Relaxed structures from a DFT study of an adlayer of atomic Br on Si/Ti-terminated C54-TiSi2(131) (axes a < b < c)

They can include metastable forms and reference structures, such as a clean host or a free molecule. Learned potentials proposed many of the starting structures, and made any amorphous part.

A slab (Br6Si48Ti24), relaxed in rev-vdW-DF2 with the first 36 atoms held:
78
Lattice="11.2998 0 0 -0.3276 9.7828 0 0 0 25" pbc="T T F"
Ti 2.534 0.134 6.02
Si -0.004 1.211 6
Si 8.731 2.317 6.04
Ti 6.192 3.394 6.02
Si 3.653 4.472 6
Si 1.088 5.578 6.04
Ti 9.849 6.655 6.02
Si 7.311 7.733 6
Si 4.746 8.839 6.04
Si 6.667 0.95 6.575
Si 4.103 2.057 6.615
Ti 1.564 3.134 6.596
Si 10.325 4.211 6.575
Si 7.76 5.317 6.615
Ti 5.221 6.395 6.596
Si 2.682 7.472 6.575
Si 0.117 8.578 6.615
Ti 8.879 9.656 6.596
Si 4.083 0.167 8.302
Si 1.518 1.274 8.342
Ti 10.279 2.351 8.322
Si 7.74 3.428 8.302
Si 5.175 4.535 8.342
Ti 2.636 5.612 8.322
Si 0.098 6.689 8.302
Si 8.832 7.796 8.342
Ti 6.294 8.873 8.322
Si 8.189 1.013 8.918
Ti 5.651 2.09 8.898
Si 3.112 3.168 8.878
Si 0.547 4.274 8.918
Ti 9.308 5.351 8.898
Si 6.769 6.428 8.878
Si 4.204 7.535 8.918
Ti 1.666 8.612 8.898
Si 10.427 9.69 8.878
Si 0.521 2.393 10.609
Si 4.179 5.654 10.609
Si 7.836 8.915 10.609
Si 5.576 0.248 10.675
Ti 3.053 1.323 10.668
Si 9.233 3.509 10.675
Ti 6.71 4.584 10.668
Si 1.591 6.77 10.675
Ti 10.368 7.845 10.668
Si 7.193 2.111 11.156
Si 4.641 3.227 11.176
Si 10.851 5.372 11.156
Si 8.298 6.488 11.176
Si 3.208 8.633 11.156
Si 0.656 9.749 11.176
Ti 9.729 1.053 11.277
Ti 2.087 4.314 11.277
Ti 5.744 7.575 11.277
Ti 7.106 0.213 12.896
Si 4.634 1.331 12.912
Ti 10.763 3.474 12.897
Si 8.291 4.591 12.912
Ti 3.12 6.734 12.896
Si 0.649 7.853 12.912
Si 1.984 2.422 12.955
Si 5.641 5.683 12.955
Si 9.299 8.944 12.955
Si 0.054 0.886 13.376
Si 8.553 2.157 13.373
Si 3.712 4.147 13.376
Si 0.911 5.418 13.373
Si 7.369 7.408 13.376
Si 4.568 8.679 13.373
Ti 6.18 3.257 13.6
Ti 9.837 6.518 13.6
Ti 2.195 9.779 13.6
Br 10.404 2.345 15.328
Br 2.763 5.606 15.328
Br 6.42 8.867 15.328
Br 2.55 0.163 15.975
Br 6.209 3.425 15.975
Br 9.865 6.686 15.975

A slab (Br6Si48Ti24), relaxed in rev-vdW-DF2 with the first 36 atoms held:
78
Lattice="11.2998 0 0 -0.3276 9.7828 0 0 0 25" pbc="T T F"
Ti 2.534 0.134 6.02
Si -0.004 1.211 6
Si 8.731 2.317 6.04
Ti 6.192 3.394 6.02
Si 3.653 4.472 6
Si 1.088 5.578 6.04
Ti 9.849 6.655 6.02
Si 7.311 7.733 6
Si 4.746 8.839 6.04
Si 6.667 0.95 6.575
Si 4.103 2.057 6.615
Ti 1.564 3.134 6.596
Si 10.325 4.211 6.575
Si 7.76 5.317 6.615
Ti 5.221 6.395 6.596
Si 2.682 7.472 6.575
Si 0.117 8.578 6.615
Ti 8.879 9.656 6.596
Si 4.083 0.167 8.302
Si 1.518 1.274 8.342
Ti 10.279 2.351 8.322
Si 7.74 3.428 8.302
Si 5.175 4.535 8.342
Ti 2.636 5.612 8.322
Si 0.098 6.689 8.302
Si 8.832 7.796 8.342
Ti 6.294 8.873 8.322
Si 8.189 1.013 8.918
Ti 5.651 2.09 8.898
Si 3.112 3.168 8.878
Si 0.547 4.274 8.918
Ti 9.308 5.351 8.898
Si 6.769 6.428 8.878
Si 4.204 7.535 8.918
Ti 1.666 8.612 8.898
Si 10.427 9.69 8.878
Ti 3.072 1.303 10.636
Si 0.535 2.389 10.608
Si 4.169 5.644 10.612
Si 7.846 8.924 10.625
Si 5.575 0.217 10.672
Si 9.232 3.52 10.683
Ti 6.707 4.606 10.69
Si 1.599 6.785 10.69
Ti 10.375 7.858 10.674
Si 7.147 2.092 11.1
Ti 5.758 7.555 11.133
Si 4.648 3.21 11.195
Si 10.82 5.391 11.162
Si 8.268 6.542 11.236
Si 3.247 8.631 11.187
Si 0.678 9.751 11.179
Ti 9.744 1.052 11.296
Ti 2.069 4.316 11.303
Si 4.657 1.275 12.847
Ti 7.111 0.242 12.91
Si 2.045 2.359 12.897
Ti 10.811 3.508 12.905
Ti 3.14 6.77 12.909
Si 0.657 7.883 12.92
Si 8.212 4.747 13.005
Si 5.62 5.8 12.966
Si 9.312 8.948 12.952
Si 8.555 2.393 13.11
Si 3.728 4.179 13.32
Si 0.094 0.925 13.45
Si 0.922 5.49 13.378
Si 7.212 7.57 13.461
Si 4.806 8.533 13.485
Ti 9.838 6.572 13.64
Ti 2.263 9.752 13.604
Ti 6.14 3.281 13.663
Br 7.54 1.284 15.227
Br 10.907 2.495 15.339
Br 2.618 5.62 15.305
Br 5.826 4.17 15.928
Br 2.674 0.1 15.976
Br 9.953 6.695 16.009

A slab (Br6Si48Ti24), relaxed in rev-vdW-DF2 with the first 36 atoms held:
78
Lattice="11.2998 0 0 -0.3276 9.7828 0 0 0 25" pbc="T T F"
Ti 2.534 0.134 6.02
Si -0.004 1.211 6
Si 8.731 2.317 6.04
Ti 6.192 3.394 6.02
Si 3.653 4.472 6
Si 1.088 5.578 6.04
Ti 9.849 6.655 6.02
Si 7.311 7.733 6
Si 4.746 8.839 6.04
Si 6.667 0.95 6.575
Si 4.103 2.057 6.615
Ti 1.564 3.134 6.596
Si 10.325 4.211 6.575
Si 7.76 5.317 6.615
Ti 5.221 6.395 6.596
Si 2.682 7.472 6.575
Si 0.117 8.578 6.615
Ti 8.879 9.656 6.596
Si 4.083 0.167 8.302
Si 1.518 1.274 8.342
Ti 10.279 2.351 8.322
Si 7.74 3.428 8.302
Si 5.175 4.535 8.342
Ti 2.636 5.612 8.322
Si 0.098 6.689 8.302
Si 8.832 7.796 8.342
Ti 6.294 8.873 8.322
Si 8.189 1.013 8.918
Ti 5.651 2.09 8.898
Si 3.112 3.168 8.878
Si 0.547 4.274 8.918
Ti 9.308 5.351 8.898
Si 6.769 6.428 8.878
Si 4.204 7.535 8.918
Ti 1.666 8.612 8.898
Si 10.427 9.69 8.878
Si 5.578 0.202 10.648
Ti 3.077 1.291 10.606
Si 0.551 2.413 10.618
Si 4.155 5.634 10.631
Si 7.834 8.929 10.639
Si 9.258 3.521 10.665
Ti 6.7 4.603 10.694
Si 1.593 6.784 10.693
Ti 10.364 7.867 10.668
Si 7.113 2.092 11.079
Ti 5.751 7.545 11.146
Si 10.813 5.415 11.198
Si 8.262 6.541 11.242
Si 3.242 8.621 11.194
Si 0.678 9.762 11.155
Ti 9.758 1.055 11.263
Si 4.612 3.221 11.259
Ti 2.053 4.339 11.396
Si 4.633 1.255 12.784
Ti 7.113 0.303 12.937
Si 2.12 2.338 12.887
Ti 10.846 3.541 12.925
Si 0.622 7.895 12.879
Si 8.58 2.447 13.002
Si 8.193 4.772 13.029
Si 5.653 5.798 13.007
Ti 3.132 6.789 12.953
Si 9.32 8.988 12.952
Si 0.102 0.939 13.417
Si 3.803 4.281 13.39
Si 7.208 7.618 13.446
Ti 6.18 3.211 13.545
Si 0.898 5.559 13.526
Si 4.809 8.561 13.489
Ti 2.252 9.761 13.601
Ti 9.797 6.609 13.651
Br 7.356 1.456 15.272
Br 10.873 2.478 15.321
Br 2.247 6.198 15.448
Br 4.629 3.607 15.611
Br 2.655 0.229 15.967
Br 9.756 6.773 16.022

A slab (Br8Si48Ti24), relaxed in rev-vdW-DF2 with the first 36 atoms held:
80
Lattice="11.2998 0 0 -0.3276 9.7828 0 0 0 25" pbc="T T F"
Ti 2.534 0.134 6.02
Si -0.004 1.211 6
Si 8.731 2.317 6.04
Ti 6.192 3.394 6.02
Si 3.653 4.472 6
Si 1.088 5.578 6.04
Ti 9.849 6.655 6.02
Si 7.311 7.733 6
Si 4.746 8.839 6.04
Si 6.667 0.95 6.575
Si 4.103 2.057 6.615
Ti 1.564 3.134 6.596
Si 10.325 4.211 6.575
Si 7.76 5.317 6.615
Ti 5.221 6.395 6.596
Si 2.682 7.472 6.575
Si 0.117 8.578 6.615
Ti 8.879 9.656 6.596
Si 4.083 0.167 8.302
Si 1.518 1.274 8.342
Ti 10.279 2.351 8.322
Si 7.74 3.428 8.302
Si 5.175 4.535 8.342
Ti 2.636 5.612 8.322
Si 0.098 6.689 8.302
Si 8.832 7.796 8.342
Ti 6.294 8.873 8.322
Si 8.189 1.013 8.918
Ti 5.651 2.09 8.898
Si 3.112 3.168 8.878
Si 0.547 4.274 8.918
Ti 9.308 5.351 8.898
Si 6.769 6.428 8.878
Si 4.204 7.535 8.918
Ti 1.666 8.612 8.898
Si 10.427 9.69 8.878
Si 5.553 0.205 10.648
Ti 3.067 1.309 10.629
Si 0.53 2.384 10.584
Si 9.249 3.503 10.644
Si 4.187 5.674 10.642
Si 7.86 8.895 10.609
Ti 6.723 4.6 10.682
Si 1.586 6.768 10.697
Ti 10.383 7.858 10.694
Si 7.113 2.084 11.048
Si 4.636 3.235 11.103
Si 10.813 5.377 11.134
Si 8.307 6.498 11.208
Si 3.168 8.613 11.151
Si 0.669 9.765 11.197
Ti 9.734 1.04 11.301
Ti 2.091 4.308 11.252
Ti 5.768 7.561 11.296
Ti 7.177 0.317 12.822
Si 1.992 2.389 12.832
Si 4.554 1.472 12.887
Ti 10.806 3.517 12.865
Si 5.662 5.689 12.942
Si 0.685 7.904 12.922
Si 8.511 2.495 12.992
Ti 3.171 6.77 13.029
Si 9.327 8.933 13.008
Si 8.182 4.847 13.084
Si 4.681 8.927 13.148
Si 3.723 4.145 13.32
Si 0.951 5.475 13.284
Si 0.04 0.933 13.445
Si 7.33 7.584 13.575
Ti 2.526 0.056 13.692
Ti 6.161 3.264 13.721
Ti 9.94 6.554 13.662
Br 7.299 1.177 15.218
Br 3.779 8.118 15.224
Br 10.646 2.533 15.258
Br 2.511 5.066 15.296
Br 7.06 7.457 15.844
Br 2.316 1.023 15.946
Br 5.718 4.05 15.998
Br 10.602 6.648 15.969

A slab (Br8Si48Ti24), relaxed in rev-vdW-DF2 with the first 36 atoms held:
80
Lattice="11.2998 0 0 -0.3276 9.7828 0 0 0 25" pbc="T T F"
Ti 2.534 0.134 6.02
Si -0.004 1.211 6
Si 8.731 2.317 6.04
Ti 6.192 3.394 6.02
Si 3.653 4.472 6
Si 1.088 5.578 6.04
Ti 9.849 6.655 6.02
Si 7.311 7.733 6
Si 4.746 8.839 6.04
Si 6.667 0.95 6.575
Si 4.103 2.057 6.615
Ti 1.564 3.134 6.596
Si 10.325 4.211 6.575
Si 7.76 5.317 6.615
Ti 5.221 6.395 6.596
Si 2.682 7.472 6.575
Si 0.117 8.578 6.615
Ti 8.879 9.656 6.596
Si 4.083 0.167 8.302
Si 1.518 1.274 8.342
Ti 10.279 2.351 8.322
Si 7.74 3.428 8.302
Si 5.175 4.535 8.342
Ti 2.636 5.612 8.322
Si 0.098 6.689 8.302
Si 8.832 7.796 8.342
Ti 6.294 8.873 8.322
Si 8.189 1.013 8.918
Ti 5.651 2.09 8.898
Si 3.112 3.168 8.878
Si 0.547 4.274 8.918
Ti 9.308 5.351 8.898
Si 6.769 6.428 8.878
Si 4.204 7.535 8.918
Ti 1.666 8.612 8.898
Si 10.427 9.69 8.878
Si 0.523 2.368 10.622
Si 9.213 3.451 10.642
Ti 6.726 4.552 10.598
Si 4.207 5.675 10.617
Si 1.646 6.774 10.642
Si 7.83 8.899 10.615
Si 5.571 0.238 10.678
Ti 3.043 1.333 10.669
Ti 10.376 7.834 10.665
Si 4.644 3.246 11.147
Si 10.734 5.337 11.068
Si 7.198 2.096 11.173
Si 8.264 6.487 11.247
Si 3.179 8.664 11.223
Si 0.652 9.737 11.221
Ti 9.737 1.028 11.287
Ti 2.105 4.307 11.252
Ti 5.728 7.592 11.405
Si 4.629 1.351 12.826
Si 8.247 4.578 12.817
Ti 7.116 0.252 12.928
Si 1.962 2.45 12.938
Ti 10.777 3.574 12.877
Si 5.713 5.568 12.857
Si 0.904 5.755 12.919
Ti 3.211 6.788 12.938
Si 9.34 8.925 12.921
Si 0.544 8.093 13.248
Si 8.634 2.168 13.416
Si 3.705 4.152 13.418
Si 7.418 7.509 13.409
Ti 2.54 0.102 13.649
Si 11.229 0.99 13.569
Ti 6.197 3.234 13.587
Si 4.584 8.789 13.55
Ti 9.855 6.445 13.675
Br 10.646 4.314 15.277
Br 3.052 5.61 15.29
Br 6.017 9.553 15.42
Br 7.901 6.714 15.572
Br 10.112 0.99 15.694
Br -0.025 7.589 15.682
Br 2.786 0.706 15.945
Br 6.172 3.428 15.957

A slab (Br8Si48Ti24), relaxed in rev-vdW-DF2 with the first 36 atoms held:
80
Lattice="11.2998 0 0 -0.3276 9.7828 0 0 0 25" pbc="T T F"
Ti 2.534 0.134 6.02
Si -0.004 1.211 6
Si 8.731 2.317 6.04
Ti 6.192 3.394 6.02
Si 3.653 4.472 6
Si 1.088 5.578 6.04
Ti 9.849 6.655 6.02
Si 7.311 7.733 6
Si 4.746 8.839 6.04
Si 6.667 0.95 6.575
Si 4.103 2.057 6.615
Ti 1.564 3.134 6.596
Si 10.325 4.211 6.575
Si 7.76 5.317 6.615
Ti 5.221 6.395 6.596
Si 2.682 7.472 6.575
Si 0.117 8.578 6.615
Ti 8.879 9.656 6.596
Si 4.083 0.167 8.302
Si 1.518 1.274 8.342
Ti 10.279 2.351 8.322
Si 7.74 3.428 8.302
Si 5.175 4.535 8.342
Ti 2.636 5.612 8.322
Si 0.098 6.689 8.302
Si 8.832 7.796 8.342
Ti 6.294 8.873 8.322
Si 8.189 1.013 8.918
Ti 5.651 2.09 8.898
Si 3.112 3.168 8.878
Si 0.547 4.274 8.918
Ti 9.308 5.351 8.898
Si 6.769 6.428 8.878
Si 4.204 7.535 8.918
Ti 1.666 8.612 8.898
Si 10.427 9.69 8.878
Ti 3.06 1.314 10.638
Si 0.509 2.379 10.615
Ti 6.718 4.589 10.639
Si 4.194 5.674 10.64
Si 7.852 8.896 10.596
Si 5.568 0.232 10.674
Si 9.222 3.483 10.676
Si 1.615 6.775 10.671
Ti 10.402 7.843 10.67
Si 7.172 2.118 11.123
Si 4.646 3.228 11.098
Si 10.761 5.349 11.099
Ti 9.703 1.031 11.217
Ti 2.099 4.304 11.217
Si 3.15 8.64 11.196
Si 0.961 0.009 11.287
Si 8.289 6.514 11.256
Ti 5.765 7.565 11.271
Ti 7.21 0.332 12.846
Si 1.943 2.418 12.838
Si 4.603 1.461 12.906
Si 8.229 4.668 12.879
Si 5.683 5.674 12.888
Si 9.39 8.958 12.918
Ti 10.792 3.584 12.966
Si 0.963 5.679 13.026
Ti 3.224 6.832 13.088
Si 0.618 8.025 13.137
Si 4.737 8.924 13.219
Si 8.694 2.277 13.349
Si 3.698 4.158 13.306
Si 7.363 7.661 13.403
Si 11.223 1.092 13.477
Ti 6.173 3.316 13.57
Ti 2.547 0.12 13.685
Ti 9.864 6.485 13.708
Br 2.601 5.138 15.24
Br 8.195 0.846 15.299
Br 3.978 8.147 15.344
Br 10.322 4.364 15.383
Br 7.697 7.013 15.606
Br -0.078 7.719 15.67
Br 2.305 1.245 15.871
Br 5.903 3.617 15.917

A slab (Br9Si48Ti24), relaxed in rev-vdW-DF2 with the first 36 atoms held:
81
Lattice="11.2998 0 0 -0.3276 9.7828 0 0 0 25" pbc="T T F"
Ti 2.534 0.134 6.02
Si -0.004 1.211 6
Si 8.731 2.317 6.04
Ti 6.192 3.394 6.02
Si 3.653 4.472 6
Si 1.088 5.578 6.04
Ti 9.849 6.655 6.02
Si 7.311 7.733 6
Si 4.746 8.839 6.04
Si 6.667 0.95 6.575
Si 4.103 2.057 6.615
Ti 1.564 3.134 6.596
Si 10.325 4.211 6.575
Si 7.76 5.317 6.615
Ti 5.221 6.395 6.596
Si 2.682 7.472 6.575
Si 0.117 8.578 6.615
Ti 8.879 9.656 6.596
Si 4.083 0.167 8.302
Si 1.518 1.274 8.342
Ti 10.279 2.351 8.322
Si 7.74 3.428 8.302
Si 5.175 4.535 8.342
Ti 2.636 5.612 8.322
Si 0.098 6.689 8.302
Si 8.832 7.796 8.342
Ti 6.294 8.873 8.322
Si 8.189 1.013 8.918
Ti 5.651 2.09 8.898
Si 3.112 3.168 8.878
Si 0.547 4.274 8.918
Ti 9.308 5.351 8.898
Si 6.769 6.428 8.878
Si 4.204 7.535 8.918
Ti 1.666 8.612 8.898
Si 10.427 9.69 8.878
Si 0.525 2.365 10.61
Ti 6.717 4.59 10.621
Si 4.19 5.677 10.637
Si 7.863 8.909 10.597
Si 5.559 0.215 10.66
Ti 3.052 1.307 10.66
Si 9.222 3.476 10.665
Si 1.606 6.764 10.66
Ti 10.395 7.839 10.659
Si 7.142 2.121 11.118
Si 4.632 3.244 11.089
Si 10.757 5.357 11.105
Ti 2.1 4.302 11.228
Si 8.279 6.523 11.197
Si 3.164 8.609 11.199
Si 0.667 9.727 11.233
Ti 9.735 1.036 11.33
Ti 5.76 7.568 11.27
Ti 7.185 0.305 12.815
Si 4.618 1.443 12.829
Si 1.914 2.413 12.881
Ti 10.788 3.615 12.924
Si 8.16 4.761 12.897
Si 5.684 5.661 12.873
Si 9.379 8.898 12.922
Si 0.968 5.686 13.045
Ti 3.24 6.809 13.101
Si 8.6 2.415 13.186
Si 0.6 8.062 13.191
Si 3.702 4.108 13.32
Si 4.743 8.864 13.298
Si 7.351 7.641 13.44
Si -0.032 1.014 13.603
Ti 2.606 0.111 13.65
Ti 6.158 3.272 13.682
Ti 9.884 6.48 13.739
Br 7.371 1.255 15.203
Br 2.48 5.072 15.205
Br 10.173 4.324 15.339
Br 4.348 7.722 15.363
Br 7.865 7.157 15.655
Br 0.073 7.457 15.744
Br 3.043 1.028 15.848
Br 10.764 0.995 15.836
Br 5.755 4.128 15.94

A slab (Br9Si48Ti24), relaxed in rev-vdW-DF2 with the first 36 atoms held:
81
Lattice="11.2998 0 0 -0.3276 9.7828 0 0 0 25" pbc="T T F"
Ti 2.534 0.134 6.02
Si -0.004 1.211 6
Si 8.731 2.317 6.04
Ti 6.192 3.394 6.02
Si 3.653 4.472 6
Si 1.088 5.578 6.04
Ti 9.849 6.655 6.02
Si 7.311 7.733 6
Si 4.746 8.839 6.04
Si 6.667 0.95 6.575
Si 4.103 2.057 6.615
Ti 1.564 3.134 6.596
Si 10.325 4.211 6.575
Si 7.76 5.317 6.615
Ti 5.221 6.395 6.596
Si 2.682 7.472 6.575
Si 0.117 8.578 6.615
Ti 8.879 9.656 6.596
Si 4.083 0.167 8.302
Si 1.518 1.274 8.342
Ti 10.279 2.351 8.322
Si 7.74 3.428 8.302
Si 5.175 4.535 8.342
Ti 2.636 5.612 8.322
Si 0.098 6.689 8.302
Si 8.832 7.796 8.342
Ti 6.294 8.873 8.322
Si 8.189 1.013 8.918
Ti 5.651 2.09 8.898
Si 3.112 3.168 8.878
Si 0.547 4.274 8.918
Ti 9.308 5.351 8.898
Si 6.769 6.428 8.878
Si 4.204 7.535 8.918
Ti 1.666 8.612 8.898
Si 10.427 9.69 8.878
Si 0.549 2.387 10.596
Si 4.183 5.625 10.611
Ti 10.374 7.851 10.621
Si 7.848 8.937 10.637
Si 5.591 0.242 10.658
Ti 3.081 1.317 10.659
Si 9.217 3.476 10.659
Ti 6.709 4.568 10.661
Si 1.58 6.737 10.664
Si 10.799 5.384 11.12
Si 8.289 6.504 11.09
Si 3.113 8.617 11.103
Si 0.964 0 11.195
Si 7.15 2.087 11.199
Si 4.652 3.205 11.232
Ti 5.757 7.563 11.229
Ti 9.747 1.047 11.27
Ti 2.092 4.297 11.332
Ti 10.844 3.565 12.814
Si 8.277 4.701 12.829
Si 2.064 2.376 12.924
Si 5.571 5.673 12.882
Ti 3.146 6.875 12.921
Si 0.518 8.021 12.896
Si 9.342 8.924 12.874
Si 4.623 8.949 13.04
Ti 7.224 0.286 13.101
Si 4.583 1.541 13.194
Si 0.958 5.673 13.19
Si 8.73 2.34 13.295
Si 7.36 7.368 13.317
Si 0.037 1.116 13.438
Si 3.627 4.273 13.605
Ti 6.265 3.37 13.652
Ti 9.814 6.533 13.68
Ti 2.241 9.74 13.739
Br 11.032 4.519 15.2
Br 6.136 8.332 15.2
Br 2.531 7.583 15.337
Br 8.324 1.209 15.364
Br 0.542 0.634 15.654
Br 4.056 0.932 15.744
Br 3.123 4.257 15.837
Br 6.694 4.3 15.847
Br 9.409 7.387 15.938

A slab (Br10Si48Ti24), relaxed in rev-vdW-DF2 with the first 36 atoms held:
82
Lattice="11.2998 0 0 -0.3276 9.7828 0 0 0 25" pbc="T T F"
Ti 2.534 0.134 6.02
Si -0.004 1.211 6
Si 8.731 2.317 6.04
Ti 6.192 3.394 6.02
Si 3.653 4.472 6
Si 1.088 5.578 6.04
Ti 9.849 6.655 6.02
Si 7.311 7.733 6
Si 4.746 8.839 6.04
Si 6.667 0.95 6.575
Si 4.103 2.057 6.615
Ti 1.564 3.134 6.596
Si 10.325 4.211 6.575
Si 7.76 5.317 6.615
Ti 5.221 6.395 6.596
Si 2.682 7.472 6.575
Si 0.117 8.578 6.615
Ti 8.879 9.656 6.596
Si 4.083 0.167 8.302
Si 1.518 1.274 8.342
Ti 10.279 2.351 8.322
Si 7.74 3.428 8.302
Si 5.175 4.535 8.342
Ti 2.636 5.612 8.322
Si 0.098 6.689 8.302
Si 8.832 7.796 8.342
Ti 6.294 8.873 8.322
Si 8.189 1.013 8.918
Ti 5.651 2.09 8.898
Si 3.112 3.168 8.878
Si 0.547 4.274 8.918
Ti 9.308 5.351 8.898
Si 6.769 6.428 8.878
Si 4.204 7.535 8.918
Ti 1.666 8.612 8.898
Si 10.427 9.69 8.878
Ti 3.066 1.306 10.605
Ti 6.721 4.581 10.633
Si 4.18 5.647 10.604
Si 7.85 8.913 10.601
Si 5.552 0.221 10.651
Si 0.521 2.418 10.666
Si 9.223 3.507 10.681
Si 1.595 6.74 10.675
Ti 10.367 7.831 10.66
Si 7.098 2.124 11.106
Si 0.622 9.779 11.1
Si 4.609 3.245 11.248
Si 10.814 5.339 11.191
Si 8.296 6.482 11.168
Ti 5.763 7.568 11.249
Si 3.179 8.65 11.183
Ti 9.742 1.057 11.296
Ti 2.099 4.288 11.355
Ti 7.146 0.331 12.849
Si 4.555 1.374 12.847
Si 0.592 7.994 12.844
Si 2.078 2.285 12.927
Si 5.684 5.685 12.874
Ti 3.156 6.846 12.907
Si 9.271 8.942 12.932
Si 8.189 4.782 13.02
Si 8.585 2.405 13.141
Ti 10.877 3.504 13.077
Si 4.747 8.76 13.328
Si 3.721 4.353 13.395
Si 0.977 5.603 13.353
Si 0.141 0.809 13.482
Si 7.275 7.51 13.502
Ti 9.844 6.602 13.59
Ti 6.191 3.246 13.686
Ti 2.369 9.651 13.907
Br 6.819 1.044 15.21
Br 9.761 2.396 15.223
Br 0.87 4.308 15.354
Br 2.629 7.172 15.357
Br 4.141 3.732 15.557
Br 6.195 7.548 15.604
Br 0.757 0.233 15.723
Br 7.332 4.36 15.746
Br 9.861 7.041 15.92
Br 3.908 0.414 16.064

A slab (Br10Si48Ti24), relaxed in rev-vdW-DF2 with the first 36 atoms held:
82
Lattice="11.2998 0 0 -0.3276 9.7828 0 0 0 25" pbc="T T F"
Ti 2.534 0.134 6.02
Si -0.004 1.211 6
Si 8.731 2.317 6.04
Ti 6.192 3.394 6.02
Si 3.653 4.472 6
Si 1.088 5.578 6.04
Ti 9.849 6.655 6.02
Si 7.311 7.733 6
Si 4.746 8.839 6.04
Si 6.667 0.95 6.575
Si 4.103 2.057 6.615
Ti 1.564 3.134 6.596
Si 10.325 4.211 6.575
Si 7.76 5.317 6.615
Ti 5.221 6.395 6.596
Si 2.682 7.472 6.575
Si 0.117 8.578 6.615
Ti 8.879 9.656 6.596
Si 4.083 0.167 8.302
Si 1.518 1.274 8.342
Ti 10.279 2.351 8.322
Si 7.74 3.428 8.302
Si 5.175 4.535 8.342
Ti 2.636 5.612 8.322
Si 0.098 6.689 8.302
Si 8.832 7.796 8.342
Ti 6.294 8.873 8.322
Si 8.189 1.013 8.918
Ti 5.651 2.09 8.898
Si 3.112 3.168 8.878
Si 0.547 4.274 8.918
Ti 9.308 5.351 8.898
Si 6.769 6.428 8.878
Si 4.204 7.535 8.918
Ti 1.666 8.612 8.898
Si 10.427 9.69 8.878
Ti 3.047 1.304 10.596
Si 0.522 2.385 10.579
Si 4.162 5.657 10.613
Ti 10.369 7.858 10.622
Si 7.85 8.939 10.645
Si 5.597 0.244 10.684
Si 9.212 3.497 10.682
Si 1.576 6.759 10.663
Ti 6.694 4.594 10.76
Si 10.811 5.395 11.113
Si 8.309 6.501 11.148
Si 3.149 8.626 11.113
Si 0.946 0.005 11.19
Si 7.194 2.096 11.218
Si 4.594 3.225 11.15
Ti 9.729 1.079 11.31
Ti 2.084 4.288 11.313
Ti 5.752 7.562 11.323
Ti 10.859 3.565 12.797
Si 8.387 4.574 12.833
Si 4.444 1.488 12.866
Si 2.031 2.327 12.885
Ti 3.143 6.857 12.901
Si 0.539 7.992 12.86
Si 9.349 8.963 12.898
Si 5.519 5.696 13.039
Ti 7.121 0.441 13.191
Si 0.985 5.66 13.18
Si 4.591 8.908 13.155
Si 7.408 7.515 13.332
Si -0.009 1.139 13.44
Ti 6.205 3.251 13.434
Si 3.603 4.253 13.518
Ti 9.824 6.56 13.662
Si 8.826 2.343 13.801
Ti 2.238 9.701 13.842
Br 0.006 4.651 15.114
Br 6.403 5.147 15.315
Br 2.581 7.227 15.331
Br 6.524 8.527 15.31
Br 6.194 1.808 15.369
Br 0.472 0.432 15.571
Br 3.185 3.905 15.749
Br 9.532 7.273 15.981
Br 3.618 0.442 16.093
Br 9.184 2.437 16.128

A slab (Br10Si48Ti24), relaxed in rev-vdW-DF2 with the first 36 atoms held:
82
Lattice="11.2998 0 0 -0.3276 9.7828 0 0 0 25" pbc="T T F"
Ti 2.534 0.134 6.02
Si -0.004 1.211 6
Si 8.731 2.317 6.04
Ti 6.192 3.394 6.02
Si 3.653 4.472 6
Si 1.088 5.578 6.04
Ti 9.849 6.655 6.02
Si 7.311 7.733 6
Si 4.746 8.839 6.04
Si 6.667 0.95 6.575
Si 4.103 2.057 6.615
Ti 1.564 3.134 6.596
Si 10.325 4.211 6.575
Si 7.76 5.317 6.615
Ti 5.221 6.395 6.596
Si 2.682 7.472 6.575
Si 0.117 8.578 6.615
Ti 8.879 9.656 6.596
Si 4.083 0.167 8.302
Si 1.518 1.274 8.342
Ti 10.279 2.351 8.322
Si 7.74 3.428 8.302
Si 5.175 4.535 8.342
Ti 2.636 5.612 8.322
Si 0.098 6.689 8.302
Si 8.832 7.796 8.342
Ti 6.294 8.873 8.322
Si 8.189 1.013 8.918
Ti 5.651 2.09 8.898
Si 3.112 3.168 8.878
Si 0.547 4.274 8.918
Ti 9.308 5.351 8.898
Si 6.769 6.428 8.878
Si 4.204 7.535 8.918
Ti 1.666 8.612 8.898
Si 10.427 9.69 8.878
Ti 3.065 1.306 10.607
Ti 6.721 4.581 10.632
Si 4.181 5.646 10.603
Si 7.85 8.913 10.602
Si 5.552 0.222 10.652
Si 0.522 2.418 10.665
Si 9.223 3.507 10.681
Si 1.595 6.739 10.674
Ti 10.367 7.83 10.659
Si 7.098 2.124 11.108
Si 0.623 9.778 11.102
Si 4.609 3.245 11.248
Si 10.815 5.338 11.191
Si 8.296 6.482 11.169
Ti 5.763 7.567 11.248
Si 3.178 8.648 11.178
Ti 9.742 1.056 11.299
Ti 2.1 4.289 11.355
Si 0.591 7.991 12.841
Ti 7.146 0.331 12.851
Si 4.552 1.378 12.851
Si 2.077 2.289 12.928
Si 5.685 5.684 12.873
Ti 3.155 6.845 12.903
Si 9.269 8.939 12.93
Si 8.188 4.782 13.018
Si 8.585 2.405 13.146
Ti 10.877 3.506 13.08
Si 4.741 8.764 13.316
Si 3.721 4.356 13.395
Si 0.977 5.603 13.356
Si 0.142 0.815 13.477
Si 7.269 7.511 13.505
Ti 9.842 6.601 13.59
Ti 6.191 3.247 13.69
Ti 2.363 9.65 13.902
Br 6.818 1.036 15.215
Br 9.758 2.406 15.227
Br 0.877 4.302 15.355
Br 2.623 7.174 15.353
Br 4.141 3.731 15.555
Br 6.194 7.539 15.608
Br 0.742 0.228 15.714
Br 7.326 4.355 15.753
Br 9.861 7.028 15.921
Br 3.895 0.421 16.057
